Relaxed structures from a DFT study of an O vacancy holding one H in amorphous InGaZnO4

They can include metastable forms and reference structures, such as a clean host or a free molecule. Learned potentials proposed many of the starting structures, and made any amorphous part.

A periodic cell (Ga24HIn24O95Zn24, charge +1), relaxed in r2SCAN:
168
Lattice="12.9211 0 0 0 12.9211 0 0 0 12.9211" pbc="T T T"
O 11.32 3.412 0.005
Ga 8.871 6.886 0
O 3.587 12.281 0.048
Zn 11.963 5.258 0.08
O 9.039 11.495 0.244
O 8.331 3.729 0.298
In 3.725 4.673 0.475
O 2.851 6.736 0.495
Ga 9.943 0.103 0.624
O 5.953 7.856 0.635
Ga 4.127 8.146 0.815
O 1.211 11.22 0.823
O 11.39 9.744 1.017
O 5.824 4.853 1.125
O 6.445 1.517 1.158
O 3.446 2.433 1.294
In 7.449 9.759 1.272
O 0.501 2.581 1.42
In 12.132 7.875 1.443
O 9.582 1.687 1.484
Ga 12.468 11.104 1.509
O 12.843 5.879 1.64
O 11.455 12.674 1.616
Ga 7.904 2.52 1.66
O 8.172 6.589 1.735
O 3.661 9.64 1.721
In 11.451 2.717 2.047
Ga 6.266 6.457 2.014
In 2.886 11.513 2.014
Zn 4.867 1.417 2.317
Ga 1.988 3.141 2.286
Zn 1.657 6.532 2.281
O 2.797 4.829 2.369
Zn 9.606 5.79 2.614
O 4.553 7.194 2.643
O 0.914 8.436 2.613
O 8.788 9.918 2.942
O 6.12 9.976 2.859
O 10.74 4.407 3.034
O 3.725 0.063 3.116
O 10.805 7.335 3.151
O 8.044 3.054 3.39
O 12.543 10.974 3.373
O 4.813 2.719 3.718
Zn 12.264 5.445 3.723
In 4.209 9.136 3.689
In 11.26 12.611 3.834
O 11.532 1.792 3.947
Zn 3.741 5.924 3.901
O 6.475 5.852 3.888
Ga 9.852 8.719 3.869
O 9.141 0.255 4.031
Ga 0.819 9.694 3.96
O 2.489 10.585 4.015
O 1.812 2.742 4.057
O 1.109 6.052 4.21
Zn 9.55 2.215 4.345
In 6.38 3.826 4.309
Ga 7.244 9.68 4.27
O 8.215 8.133 4.667
Ga 3.429 2.964 4.911
In 2.918 12.66 5.004
O 0.898 0.218 5.135
O 3.328 7.64 5.1
Ga 7.559 6.579 5.228
Ga 7.845 12.739 5.2
In 0.179 2.393 5.335
H 8.737 5.455 5.3
O 5.52 9.382 5.334
O 10.623 9.513 5.334
O 3.93 4.691 5.378
O 6.082 0.139 5.457
O 12.073 4.344 5.511
Ga 1.547 7.256 5.475
O 0.525 8.79 5.609
O 7.769 10.874 5.614
O 11.243 12.381 5.895
O 3.553 1.535 6.072
O 9.548 2.771 6.193
O 6.432 3.418 6.306
Zn 4.758 7.939 6.525
In 9.767 11.079 6.481
In 10.237 4.693 6.606
In 5.625 11.157 6.627
O 3.561 11.573 6.643
Ga 12.886 12.62 6.657
O 6.573 6.837 6.769
O 1.692 3.55 6.894
In 11.715 8.54 6.891
O 8.613 12.881 6.948
In 5.678 1.581 6.981
O 10.501 6.833 7.021
Zn 0.193 4.856 7.086
O 1.335 6.438 7.171
O 0.05 1.458 7.274
In 3.119 5.087 7.255
Zn 6.696 4.951 7.427
Ga 9.061 1.656 7.534
O 0.447 11.168 7.631
Zn 2.272 10.703 7.69
Zn 2.362 1.919 7.752
O 4.006 6.833 7.938
O 10.668 10.094 8.049
O 8.632 5.076 8.094
O 5.541 9.609 8.051
O 11.625 4.298 8.242
O 5.787 12.609 8.21
Zn 6.69 8.1 8.377
O 4.358 2.047 8.524
O 7.525 1.992 8.548
Ga 9.395 6.737 8.549
Zn 12.058 2.334 8.679
Zn 1.692 7.687 8.726
O 2.767 9.265 8.803
O 10.306 1.496 8.857
O 12.728 8.366 8.909
O 8.457 8.26 8.976
O 2.134 0.528 9.128
O 5.995 4.871 9.177
Zn 7.353 0.12 9.267
O 3.14 4.411 9.276
In 12.368 10.446 9.408
In 4.191 0.151 9.536
Zn 9.387 9.844 9.528
Zn 7.957 3.75 9.6
Ga 4.417 9.533 9.552
In 4.461 6.251 9.918
O 8.918 11.827 9.923
O 11.943 12.524 9.914
O 10.448 6.376 9.97
In 4.867 3.326 10.095
Ga 11.262 4.644 10.065
Ga 10.257 0.241 10.175
O 5.504 8.092 10.19
Ga 0.799 0.017 10.296
O 12.764 3.122 10.32
O 2.275 6.664 10.401
In 1.466 4.573 10.497
O 1.103 11.112 10.523
O 4.128 11.146 10.456
O 9.705 3.748 10.571
O 10.877 9.582 10.805
In 11.804 7.628 10.89
O 12.602 5.567 11.125
O 6.547 12.878 11.108
O 4.381 1.555 11.226
O 6.762 3.168 11.198
O 4.801 4.985 11.611
Zn 7.88 11.572 11.634
Zn 6.684 8.184 11.747
O 9.92 1.024 11.849
O 7.594 6.217 11.784
O 0.959 0.865 11.902
Ga 1.991 7.567 11.983
O 3.318 8.89 12.018
In 2.369 10.724 12.023
Zn 5.202 11.651 12.088
Zn 6.244 1.536 12.16
Ga 9.676 2.92 12.191
O 2.147 3.637 12.208
Zn 0.151 2.606 12.296
O 0.324 8.162 12.319
Ga 6.741 4.682 12.369
O 6.526 10.332 12.362
In 2.812 1.431 12.548
Zn 10.114 9.894 12.565
O 8.545 8.7 12.653
O 10.707 6.829 12.895

A periodic cell (Ga24HIn24O95Zn24, charge +1), relaxed in HSE06:
168
Lattice="12.9211 0 0 0 12.9211 0 0 0 12.9211" pbc="T T T"
O 11.325 3.418 0.007
Ga 8.857 6.893 0.011
O 3.584 12.272 0.046
Zn 11.949 5.274 0.075
O 9.072 11.508 0.23
O 8.321 3.698 0.282
In 3.714 4.685 0.466
O 2.853 6.742 0.495
Ga 9.97 0.109 0.614
O 5.939 7.856 0.646
Ga 4.118 8.147 0.835
O 1.223 11.226 0.84
O 11.416 9.744 1.001
O 5.804 4.861 1.101
O 6.447 1.516 1.158
O 3.432 2.416 1.293
In 7.429 9.747 1.282
O 0.494 2.593 1.428
In 12.119 7.878 1.447
O 9.6 1.683 1.484
Ga 12.479 11.101 1.518
O 12.824 5.893 1.641
O 11.467 12.667 1.616
Ga 7.915 2.5 1.655
O 8.156 6.56 1.731
O 3.659 9.631 1.75
In 11.453 2.728 2.047
Ga 6.255 6.443 2.016
In 2.898 11.502 2.021
Zn 4.863 1.425 2.327
Ga 1.989 3.136 2.284
Zn 1.64 6.533 2.27
O 2.788 4.826 2.351
Zn 9.61 5.802 2.624
O 0.89 8.44 2.616
O 4.555 7.188 2.658
O 8.77 9.913 2.937
O 6.114 9.97 2.863
O 10.745 4.406 3.026
O 3.736 0.043 3.121
O 10.783 7.352 3.138
O 8.046 3.033 3.384
O 12.536 10.978 3.377
O 4.813 2.739 3.72
Zn 12.271 5.437 3.724
In 4.207 9.133 3.703
In 11.258 12.62 3.817
O 11.545 1.79 3.939
O 6.476 5.818 3.887
Zn 3.726 5.914 3.905
Ga 9.827 8.717 3.87
O 9.15 0.253 4.041
Ga 0.812 9.697 3.958
O 2.48 10.581 4.013
O 1.817 2.751 4.059
O 1.116 6.06 4.206
In 6.402 3.8 4.314
Ga 7.233 9.686 4.273
Zn 9.561 2.212 4.352
O 8.185 8.125 4.644
Ga 3.432 2.971 4.917
In 2.925 12.667 4.998
O 0.923 0.23 5.148
O 3.32 7.651 5.102
Ga 7.535 6.578 5.223
Ga 7.862 12.729 5.211
In 0.186 2.389 5.327
H 8.725 5.457 5.311
O 5.512 9.4 5.336
O 10.597 9.48 5.345
O 3.904 4.696 5.397
O 6.109 0.139 5.487
O 12.066 4.332 5.51
Ga 1.543 7.262 5.473
O 0.507 8.783 5.604
O 7.781 10.87 5.612
O 11.266 12.34 5.86
O 3.569 1.539 6.068
O 9.542 2.773 6.202
O 6.419 3.413 6.306
Zn 4.748 7.938 6.526
In 9.785 11.069 6.466
In 10.239 4.684 6.618
In 5.621 11.165 6.63
O 3.568 11.572 6.617
Ga 12.886 12.627 6.646
O 6.562 6.84 6.765
O 1.692 3.546 6.9
In 11.707 8.53 6.892
O 8.652 12.866 6.941
In 5.681 1.582 6.988
O 10.513 6.819 7.026
Zn 0.193 4.849 7.073
O 0.016 1.464 7.25
O 1.331 6.439 7.163
In 3.101 5.09 7.265
Zn 6.696 4.951 7.431
Ga 9.077 1.639 7.535
O 0.455 11.2 7.647
Zn 2.274 10.714 7.673
Zn 2.387 1.923 7.752
O 3.992 6.826 7.942
O 5.556 9.618 8.048
O 10.681 10.098 8.036
O 8.634 5.076 8.097
O 11.625 4.302 8.241
O 5.777 12.612 8.216
Zn 6.702 8.109 8.374
O 4.372 2.048 8.531
O 7.542 1.976 8.541
Ga 9.405 6.73 8.549
Zn 12.057 2.342 8.675
Zn 1.697 7.694 8.726
O 2.781 9.271 8.775
O 10.313 1.485 8.862
O 12.729 8.378 8.902
O 8.472 8.256 8.961
O 2.144 0.525 9.126
O 5.968 4.874 9.168
Zn 7.346 0.114 9.277
O 3.118 4.408 9.278
In 12.375 10.447 9.404
In 4.193 0.161 9.543
Ga 4.42 9.543 9.533
Zn 9.406 9.843 9.517
Zn 7.968 3.731 9.6
In 4.456 6.256 9.911
O 8.92 11.831 9.934
O 11.952 12.515 9.928
O 10.467 6.379 9.962
In 4.853 3.34 10.092
Ga 11.274 4.646 10.063
Ga 10.267 0.233 10.178
O 5.488 8.098 10.189
Ga 0.81 0.009 10.291
O 12.778 3.136 10.314
O 2.28 6.672 10.407
O 4.131 11.151 10.442
In 1.471 4.581 10.515
O 1.102 11.108 10.535
O 9.718 3.751 10.572
O 10.886 9.575 10.799
In 11.808 7.63 10.884
O 12.606 5.569 11.121
O 6.545 12.885 11.12
O 4.372 1.564 11.22
O 6.743 3.184 11.186
O 4.78 4.99 11.599
Zn 7.882 11.592 11.657
O 9.941 1.031 11.847
O 7.585 6.222 11.793
Zn 6.665 8.184 11.76
O 0.984 0.873 11.885
Ga 1.992 7.575 11.986
In 2.36 10.737 12.036
O 3.294 8.91 12.051
Zn 5.199 11.642 12.074
Zn 6.239 1.552 12.158
Ga 9.69 2.923 12.188
O 2.151 3.644 12.215
Zn 0.158 2.605 12.296
O 0.316 8.136 12.313
Ga 6.733 4.685 12.362
O 6.533 10.341 12.383
In 2.821 1.426 12.549
Zn 10.117 9.887 12.57
O 8.536 8.704 12.678
O 10.689 6.834 12.897

A periodic cell (Ga24HIn24O95Zn24, net moment 1 μB), relaxed in r2SCAN:
168
Lattice="12.9211 0 0 0 12.9211 0 0 0 12.9211" pbc="T T T"
O 11.367 3.328 0.019
O 10.749 6.861 0.028
O 3.614 12.335 0.081
O 8.275 3.632 0.206
Ga 8.919 6.87 0.157
Zn 11.856 5.204 0.292
O 9.051 11.471 0.311
In 3.752 4.728 0.439
O 2.927 6.771 0.464
O 6.012 7.887 0.639
Ga 9.96 0.074 0.678
Ga 4.18 8.191 0.808
O 1.24 11.282 0.867
O 5.829 4.899 1.004
O 11.446 9.761 1.05
O 6.42 1.559 1.133
O 3.521 2.485 1.314
In 7.455 9.789 1.312
O 0.594 2.572 1.422
O 9.575 1.683 1.474
In 12.206 7.894 1.49
O 0.114 5.975 1.552
Ga 12.506 11.122 1.557
Ga 7.892 2.525 1.662
O 3.703 9.715 1.671
O 11.489 12.701 1.669
O 8.2 6.455 1.834
In 11.529 2.609 2.05
Ga 6.28 6.454 1.991
In 2.927 11.572 2.043
Ga 2.059 3.202 2.295
Zn 1.786 6.561 2.349
Zn 4.892 1.499 2.388
O 2.925 4.867 2.406
O 10.955 4.503 2.591
O 4.531 7.277 2.594
O 1.005 8.466 2.65
O 6.131 9.996 2.894
Zn 9.558 5.738 3.034
O 8.779 9.83 3.016
O 3.724 0.131 3.154
O 10.87 7.349 3.152
O 8.074 3.056 3.392
O 12.561 10.957 3.42
Zn 12.301 5.421 3.644
In 4.191 9.155 3.673
O 6.228 5.821 3.843
O 4.892 2.743 3.862
Ga 9.831 8.615 3.933
In 11.323 12.597 3.915
O 9.159 0.177 4.049
O 11.516 1.785 3.975
O 1.867 2.73 4.041
Zn 3.998 5.915 3.961
Ga 0.85 9.685 4.017
O 2.51 10.611 4.028
O 1.108 6.019 4.196
Zn 9.526 2.128 4.349
Ga 7.236 9.603 4.307
In 6.491 3.773 4.539
H 9.539 5.513 4.702
O 8.136 7.975 4.665
Ga 3.41 3.017 5.007
In 2.872 12.7 5.023
O 0.835 0.226 5.14
O 3.338 7.614 5.103
Ga 7.857 12.622 5.206
In 0.21 2.431 5.335
Ga 7.213 6.567 5.283
O 5.481 9.397 5.335
O 6.078 -0.001 5.398
O 12.025 4.323 5.442
O 10.597 9.403 5.403
O 4.079 4.685 5.527
Ga 1.554 7.191 5.477
O 0.539 8.749 5.641
O 7.801 10.769 5.662
O 7.576 4.849 5.94
O 11.236 12.343 5.965
O 3.538 1.526 6.097
O 9.554 2.726 6.185
In 10.08 4.754 6.444
In 9.789 10.997 6.524
Zn 4.619 8.046 6.624
In 5.57 11.147 6.608
O 3.519 11.589 6.649
O 1.721 3.562 6.708
Ga 12.878 12.658 6.719
In 5.652 1.509 6.898
O 6.403 7.097 6.89
Zn 0.137 4.82 7.033
In 11.721 8.448 6.952
O 8.609 12.802 6.96
O 10.367 6.828 7.105
O 1.265 6.386 7.155
O 0.018 1.501 7.285
In 3.181 5.079 7.384
Ga 9.095 1.576 7.489
Zn 6.741 5.218 7.657
O 0.459 11.205 7.678
Zn 2.285 10.754 7.767
Zn 2.362 2.097 7.881
O 3.67 7.039 8.033
O 5.397 9.654 8.077
O 10.7 10.048 8.102
O 11.532 4.322 8.202
O 5.787 12.595 8.196
O 8.529 5.109 8.412
Zn 6.741 8.341 8.394
O 4.421 2.025 8.505
O 7.544 1.988 8.467
Zn 11.988 2.387 8.653
O 5.213 4.904 8.653
Ga 9.376 6.74 8.693
Zn 1.738 7.696 8.673
O 10.267 1.48 8.88
O 12.757 8.338 8.927
O 2.679 9.379 8.992
O 2.136 0.568 9.13
O 8.447 8.287 9.132
O 2.755 4.024 9.196
Zn 7.345 0.116 9.251
In 12.423 10.414 9.448
In 4.192 0.183 9.533
Zn 8.151 3.537 9.603
Zn 9.439 9.86 9.599
Ga 4.369 9.597 9.659
In 4.4 6.446 9.935
O 8.923 11.821 9.946
O 11.962 12.519 9.898
O 10.492 6.378 10.046
In 4.7 3.393 10.053
Ga 11.286 4.639 10.083
Ga 10.281 0.212 10.187
O 5.549 8.18 10.229
Ga 0.809 0.044 10.298
O 12.696 3.126 10.321
O 2.271 6.623 10.426
O 4.16 11.232 10.523
O 9.778 3.686 10.635
In 1.385 4.591 10.582
O 1.101 11.156 10.598
O 10.921 9.582 10.865
O 6.7 3.299 11.005
In 11.833 7.607 10.99
O 6.611 0.043 11.129
O 4.383 1.61 11.227
O 12.571 5.547 11.248
O 4.785 5.074 11.482
Zn 7.915 11.631 11.679
O 7.681 6.255 11.826
Zn 6.79 8.188 11.762
O 0.998 0.894 11.901
O 9.952 0.955 11.878
Ga 2.019 7.59 11.987
O 3.362 8.917 11.971
Zn 6.242 1.662 12.112
In 2.39 10.75 12.075
Zn 5.249 11.737 12.136
Ga 9.729 2.843 12.242
O 2.213 3.656 12.234
Zn 0.154 2.589 12.29
Ga 6.793 4.712 12.294
O 0.39 8.267 12.309
O 6.56 10.392 12.393
In 2.838 1.469 12.593
Zn 10.142 9.868 12.624
O 8.577 8.687 12.76

A periodic cell (Ga24HIn24O95Zn24, net moment 1 μB), relaxed in HSE06:
168
Lattice="12.9211 0 0 0 12.9211 0 0 0 12.9211" pbc="T T T"
O 11.37 3.353 0.031
O 10.732 6.863 0.018
O 3.603 12.326 0.076
O 8.271 3.61 0.201
Zn 11.887 5.234 0.221
Ga 8.906 6.875 0.165
O 9.074 11.484 0.296
In 3.734 4.74 0.428
O 2.908 6.773 0.464
O 5.981 7.883 0.647
Ga 9.982 0.081 0.659
Ga 4.153 8.193 0.828
O 1.243 11.276 0.872
O 5.804 4.906 0.988
O 11.458 9.75 1.038
O 6.421 1.558 1.137
O 3.504 2.461 1.311
In 7.446 9.786 1.325
O 0.581 2.574 1.432
O 9.594 1.681 1.469
In 12.172 7.883 1.502
O 0.06 5.961 1.579
Ga 12.51 11.106 1.561
Ga 7.905 2.502 1.66
O 3.706 9.716 1.7
O 11.49 12.678 1.66
O 8.181 6.439 1.83
Ga 6.26 6.453 1.983
In 2.919 11.559 2.046
In 11.529 2.631 2.055
Ga 2.059 3.187 2.291
Zn 1.753 6.556 2.332
Zn 4.882 1.498 2.396
O 2.904 4.857 2.38
O 4.509 7.277 2.601
O 0.963 8.466 2.644
O 10.919 4.455 2.707
O 6.131 9.97 2.9
Zn 9.553 5.744 3.034
O 8.766 9.831 3.021
O 10.829 7.358 3.143
O 3.732 0.099 3.154
O 8.058 3.035 3.387
O 12.554 10.963 3.421
Zn 12.315 5.398 3.658
In 4.19 9.155 3.686
O 6.216 5.82 3.824
O 4.874 2.749 3.87
Ga 9.807 8.616 3.942
In 11.292 12.594 3.881
O 11.53 1.765 3.962
O 1.866 2.739 4.042
Zn 3.975 5.912 3.957
Ga 0.838 9.683 4.012
O 2.498 10.598 4.024
O 9.155 0.19 4.053
O 1.117 6.034 4.193
Ga 7.229 9.606 4.318
Zn 9.539 2.146 4.357
In 6.477 3.774 4.501
O 8.113 7.968 4.659
H 9.537 5.539 4.765
Ga 3.397 3.023 5.027
In 2.89 12.696 5.019
O 3.334 7.629 5.106
O 0.874 0.231 5.153
Ga 7.866 12.623 5.214
In 0.219 2.406 5.325
Ga 7.199 6.553 5.272
O 5.475 9.419 5.339
O 10.578 9.383 5.415
O 6.089 12.906 5.417
O 12.061 4.294 5.456
O 4.057 4.694 5.529
Ga 1.556 7.197 5.48
O 0.525 8.743 5.636
O 7.821 10.772 5.657
O 7.519 4.831 5.916
O 11.259 12.307 5.918
O 3.554 1.518 6.093
O 9.562 2.742 6.197
In 10.133 4.751 6.445
In 9.803 11.001 6.508
Zn 4.622 8.044 6.62
In 5.567 11.157 6.614
O 3.524 11.581 6.631
O 1.758 3.544 6.714
Ga 12.877 12.659 6.697
In 5.645 1.506 6.896
O 6.403 7.098 6.877
O 8.643 12.808 6.945
Zn 0.178 4.798 7.031
In 11.719 8.456 6.954
O 10.409 6.819 7.117
O 1.286 6.382 7.151
O -0.001 1.499 7.265
In 3.194 5.084 7.391
Ga 9.104 1.58 7.493
Zn 6.739 5.216 7.644
O 0.455 11.234 7.694
Zn 2.276 10.774 7.761
Zn 2.394 2.079 7.874
O 3.682 7.033 8.036
O 5.441 9.676 8.082
O 10.708 10.067 8.089
O 11.556 4.324 8.2
O 5.78 12.608 8.202
O 8.532 5.115 8.396
Zn 6.753 8.331 8.383
O 4.429 2.029 8.512
O 7.575 1.982 8.492
Zn 11.996 2.388 8.651
O 5.223 4.914 8.666
Ga 9.39 6.734 8.683
Zn 1.746 7.702 8.674
O 10.289 1.462 8.871
O 12.76 8.36 8.918
O 2.707 9.384 8.957
O 2.15 0.559 9.137
O 8.465 8.284 9.104
O 2.769 4.054 9.204
Zn 7.34 0.125 9.264
In 12.421 10.422 9.446
In 4.202 0.197 9.547
Zn 8.161 3.549 9.608
Ga 4.386 9.612 9.631
Zn 9.448 9.865 9.581
In 4.394 6.448 9.936
O 11.967 12.509 9.934
In 4.704 3.405 10.048
O 10.506 6.377 10.036
O 8.922 11.829 9.957
Ga 11.3 4.64 10.071
Ga 10.287 0.211 10.188
O 5.53 8.184 10.231
Ga 0.819 0.033 10.3
O 12.713 3.138 10.321
O 2.274 6.635 10.431
O 4.166 11.235 10.511
O 9.796 3.689 10.634
In 1.401 4.593 10.585
O 1.107 11.146 10.595
O 10.919 9.578 10.856
O 6.692 3.317 11.01
In 11.826 7.615 10.975
O 6.6 0.046 11.142
O 4.378 1.624 11.224
O 12.586 5.556 11.22
O 4.755 5.074 11.475
Zn 7.911 11.648 11.694
O 7.668 6.257 11.841
Zn 6.763 8.188 11.781
O 1.018 0.899 11.89
O 9.967 0.971 11.872
Ga 2.009 7.599 11.987
O 3.329 8.935 12.011
Zn 6.239 1.675 12.114
In 2.384 10.764 12.077
Zn 5.243 11.726 12.131
Ga 9.743 2.855 12.243
O 2.199 3.661 12.243
Zn 0.162 2.591 12.296
Ga 6.792 4.711 12.304
O 0.367 8.227 12.307
O 6.567 10.4 12.42
In 2.845 1.463 12.586
Zn 10.14 9.862 12.626
O 8.563 8.69 12.785

A periodic cell (Ga24HIn24O95Zn24, charge -1), relaxed in r2SCAN:
168
Lattice="12.9211 0 0 0 12.9211 0 0 0 12.9211" pbc="T T T"
O 11.389 3.358 0.025
O 3.541 12.231 0.021
Ga 8.931 6.873 0.125
O 10.77 6.899 0.057
O 8.297 3.672 0.238
O 9.055 11.482 0.326
In 3.756 4.697 0.42
Zn 11.872 5.23 0.377
O 3.062 6.758 0.428
Ga 9.941 0.099 0.7
O 6.082 7.882 0.661
Ga 4.254 8.183 0.793
O 1.202 11.281 0.926
O 5.831 4.886 0.994
O 0.382 6.294 1.004
O 11.478 9.75 1.017
O 6.445 1.571 1.147
O 3.505 2.454 1.275
In 7.422 9.738 1.304
O 0.584 2.568 1.431
O 9.588 1.727 1.487
In 12.169 7.909 1.599
Ga 12.471 11.127 1.613
Ga 7.887 2.571 1.693
O 3.634 9.634 1.699
O 11.46 12.702 1.706
O 8.228 6.425 1.815
Ga 6.313 6.385 2.035
In 2.97 11.554 2.009
In 11.533 2.662 2.066
Ga 2.063 3.175 2.282
Zn 4.896 1.523 2.381
O 11.166 4.683 2.421
O 2.885 4.864 2.381
Zn 1.723 6.508 2.354
O 4.622 7.242 2.621
O 0.982 8.474 2.709
O 6.099 10.014 2.88
Zn 9.557 5.682 2.992
O 8.763 9.803 2.993
O 3.701 0.15 3.127
O 10.882 7.344 3.216
O 8.13 3.114 3.413
O 12.51 10.951 3.466
O 4.897 2.886 3.723
In 4.163 9.117 3.681
Zn 12.102 5.467 3.937
O 6.255 5.683 3.885
Zn 4.092 5.842 3.932
In 11.309 12.64 3.931
O 11.503 1.844 3.987
O 1.852 2.76 4.043
Ga 9.791 8.606 3.956
O 2.506 10.636 4.032
O 9.137 0.185 4.058
Ga 0.845 9.717 4.053
O 0.968 6.043 4.155
Ga 7.195 9.606 4.296
Zn 9.508 2.115 4.404
H 9.688 5.431 4.605
O 8.092 7.962 4.626
In 6.579 3.551 4.79
Ga 3.472 2.999 4.904
In 2.865 12.705 5.017
O 0.818 0.241 5.143
O 3.303 7.593 5.076
Ga 7.819 12.607 5.202
Ga 7.196 6.542 5.257
O 5.455 9.391 5.323
O 6.029 12.843 5.343
In 0.225 2.451 5.378
Ga 1.522 7.183 5.443
O 10.564 9.374 5.427
O 11.945 4.32 5.536
O 3.979 4.683 5.515
O 7.81 10.747 5.643
O 0.53 8.756 5.657
O 3.523 1.554 6.044
O 7.771 4.933 5.975
O 11.219 12.324 5.96
O 9.545 2.701 6.237
In 9.983 4.744 6.543
In 9.768 10.99 6.531
Zn 4.59 8.033 6.618
In 5.532 11.158 6.608
O 3.481 11.627 6.69
Ga 12.854 12.663 6.719
In 5.722 1.611 6.808
O 1.603 3.565 6.79
O 6.375 7.079 6.86
O 8.594 12.791 6.948
In 11.711 8.449 6.972
Zn 0.07 4.839 7.123
O 1.227 6.39 7.128
O 10.345 6.828 7.136
O 12.843 1.495 7.282
In 3.127 5.061 7.362
Ga 9.088 1.541 7.536
Zn 6.786 5.225 7.65
O 0.436 11.211 7.673
Zn 2.262 10.759 7.809
Zn 2.408 2.121 7.86
O 3.654 6.997 8.013
O 5.373 9.622 8.036
O 10.693 10.06 8.114
O 5.827 12.638 8.137
O 11.476 4.341 8.261
Zn 6.737 8.331 8.356
O 4.435 2.018 8.451
O 8.534 5.129 8.498
O 7.596 1.975 8.572
O 5.265 4.881 8.642
Zn 11.98 2.405 8.691
Ga 9.379 6.768 8.748
Zn 1.728 7.675 8.672
O 10.291 1.449 8.904
O 12.753 8.344 8.908
O 2.682 9.338 8.965
O 2.12 0.617 9.103
O 8.428 8.315 9.133
O 2.797 4.035 9.197
Zn 7.313 0.123 9.297
In 4.184 0.166 9.439
In 12.433 10.418 9.459
Ga 4.364 9.567 9.648
Zn 9.44 9.873 9.618
Zn 8.175 3.526 9.652
In 4.419 6.402 9.905
In 4.744 3.357 10.023
O 8.92 11.815 9.982
O 11.961 12.497 9.976
Ga 11.283 4.696 10.129
O 10.489 6.448 10.113
Ga 10.277 0.202 10.224
O 5.559 8.146 10.194
Ga 0.819 0.071 10.287
O 12.707 3.151 10.338
O 2.307 6.599 10.422
O 4.219 11.234 10.398
O 1.188 11.191 10.49
In 1.405 4.589 10.574
O 9.8 3.711 10.675
O 10.933 9.593 10.876
O 6.719 3.267 11.043
In 11.907 7.651 11.029
O 6.598 0.011 11.16
O 4.388 1.577 11.192
O 12.608 5.606 11.197
O 4.807 5.034 11.465
Zn 6.788 8.185 11.737
Zn 7.892 11.618 11.711
O 7.685 6.25 11.811
O 0.981 0.894 11.905
O 9.946 0.973 11.905
Ga 2.082 7.544 12.001
O 0.617 8.6 12.012
O 3.45 8.92 11.962
Zn 6.232 1.628 12.127
In 2.139 10.532 12.123
Zn 5.167 11.64 12.064
O 2.201 3.634 12.226
Zn 0.189 2.617 12.303
Ga 9.742 2.861 12.277
Ga 6.792 4.708 12.29
O 6.541 10.355 12.381
In 2.853 1.391 12.561
Zn 10.135 9.884 12.627
O 8.588 8.689 12.74
